Relaxed structures: In0.6875Ga0.3125P/Ge on Ge(110)

Each layer is strained to the substrate's lattice, and an alloy is one quasirandom cell.

Bulk In0.6875Ga0.3125P, strained in its (110) plane (5 Ga, 11 In and 16 P atoms), relaxed in r2SCAN+rVV10:
32
Lattice="7.9903 0 0 0 11.3 0 0 0 8.2174" pbc="T T T"
P 2.006 9.754 0.918
P 6.003 4.221 1.025
P 1.989 4.252 1.03
In 7.975 5.744 1.005
In 4.013 5.753 1.008
P 5.98 9.672 1.031
In 4.016 11.227 1.01
In 7.967 11.233 1.01
P 3.991 1.341 3.082
In 1.99 2.839 3.123
In 5.999 2.83 3.126
P 7.896 7.14 3.08
In 2.004 8.498 3.113
Ga 5.993 8.478 3.12
P 0.002 1.274 3.199
P 4.092 7.084 3.19
P 5.893 4.344 5.148
P 2.099 4.374 5.135
Ga 4.014 5.752 5.15
P 6.086 9.79 5.137
In 7.976 5.745 5.153
P 1.903 9.87 5.235
In 4.015 11.231 5.155
Ga 7.972 11.223 5.157
P 7.978 1.307 7.076
P 3.996 7.165 7.076
Ga 1.997 8.488 7.148
P 4.001 1.374 7.192
In 1.988 2.848 7.151
In 5.998 2.843 7.154
P 0.001 7.22 7.186
Ga 5.994 8.485 7.156

A superlattice of the two layers (10 Ga, 64 Ge, 22 In and 32 P atoms), relaxed in r2SCAN:
128
Lattice="7.9903 0 0 0 11.3 0 0 0 32.4155" pbc="T T T"
P 5.995 4.049 0.983
P 1.994 4.083 1.011
In 7.972 5.604 0.967
P 1.998 9.729 0.975
In 4.023 11.218 0.972
In 4.013 5.614 1.068
P 5.985 9.637 1.127
In 7.959 11.23 1.078
P 3.99 1.186 3.138
In 1.994 2.681 3.135
In 5.993 2.672 3.127
P 7.896 6.97 3.08
In 1.999 8.349 3.114
P 4.091 6.936 3.246
Ga 5.998 8.324 3.154
P 0.002 1.146 3.312
P 2.102 4.238 5.134
P 5.892 4.208 5.141
Ga 4.014 5.618 5.203
In 7.978 5.607 5.179
P 6.09 9.631 5.173
In 4.014 11.065 5.2
Ga 7.974 11.066 5.23
P 1.9 9.704 5.256
P 7.979 1.163 7.129
In 1.991 2.702 7.148
In 5.998 2.7 7.148
P 3.998 7.014 7.131
P 4.003 1.226 7.226
P 0.002 7.063 7.228
Ga 1.996 8.334 7.176
Ga 5.997 8.331 7.186
P 1.992 4.098 9.249
P 6.004 4.067 9.248
P 2.007 9.613 9.154
In 4.015 5.596 9.271
In 7.977 5.589 9.27
P 5.983 9.533 9.259
In 4.017 11.088 9.274
In 7.97 11.092 9.275
In 1.994 2.694 11.34
In 2.004 8.346 11.335
Ga 5.997 8.33 11.325
P 3.992 1.189 11.36
In 5.998 2.683 11.352
P 4.095 6.941 11.445
P 7.896 6.983 11.353
P 0.004 1.135 11.458
P 2.102 4.234 13.339
P 6.088 9.632 13.326
P 5.893 4.189 13.374
Ga 4.02 5.604 13.405
In 7.974 5.598 13.448
In 4.016 11.074 13.44
Ga 7.973 11.063 13.401
P 1.902 9.708 13.46
P 7.982 1.193 15.305
P 3.997 7.039 15.345
In 1.983 2.771 15.398
In 6.005 2.766 15.444
Ga 2.001 8.408 15.429
Ga 5.991 8.412 15.374
P 3.997 1.26 15.477
P 0 7.095 15.505
Ge 5.983 9.918 17.329
Ge 0.001 0.026 17.354
Ge 3.994 0.031 17.449
Ge 1.986 4.387 17.422
Ge 6.003 4.397 17.442
Ge 3.993 5.792 17.374
Ge 2.007 9.914 17.365
Ge 0.002 5.803 17.466
Ge -0.001 1.551 19.321
Ge 3.995 1.56 19.377
Ge 1.996 2.98 19.411
Ge 5.994 2.98 19.419
Ge 0 7.234 19.435
Ge 3.993 7.222 19.376
Ge 1.998 8.631 19.431
Ge 5.991 8.63 19.406
Ge 3.995 0.162 21.388
Ge 7.989 0.158 21.356
Ge 1.995 4.368 21.423
Ge 5.994 4.368 21.428
Ge 3.995 5.781 21.367
Ge 7.989 5.784 21.399
Ge 2 10.049 21.414
Ge 5.989 10.045 21.402
Ge 3.996 1.562 23.391
Ge 7.989 1.557 23.376
Ge 1.996 2.97 23.426
Ge 5.993 2.97 23.427
Ge -0.001 7.21 23.384
Ge 3.994 7.206 23.368
Ge 1.997 8.624 23.404
Ge 5.992 8.624 23.404
Ge 3.995 0.143 25.378
Ge 7.989 0.142 25.379
Ge 1.995 4.389 25.42
Ge 5.993 4.389 25.417
Ge 3.995 5.802 25.378
Ge 7.989 5.803 25.379
Ge 1.998 10.031 25.409
Ge 5.991 10.028 25.421
Ge 3.995 1.56 27.365
Ge 7.989 1.556 27.38
Ge 1.996 2.971 27.421
Ge 5.992 2.971 27.415
Ge 0 7.214 27.367
Ge 3.993 7.21 27.381
Ge 1.997 8.623 27.414
Ge 5.991 8.623 27.441
Ge 0 5.804 29.347
Ge 0.001 0.155 29.386
Ge 3.993 0.158 29.355
Ge 1.994 4.39 29.425
Ge 5.994 4.401 29.407
Ge 3.992 5.802 29.377
Ge 1.999 10.049 29.412
Ge 5.989 10.052 29.456
Ge 7.989 7.177 31.342
Ge 4.001 1.523 31.357
Ge 7.981 1.51 31.411
Ge 1.994 2.911 31.394
Ge 5.993 2.913 31.357
Ge 3.994 7.164 31.394
Ge 1.998 8.561 31.366
Ge 5.99 8.56 31.432
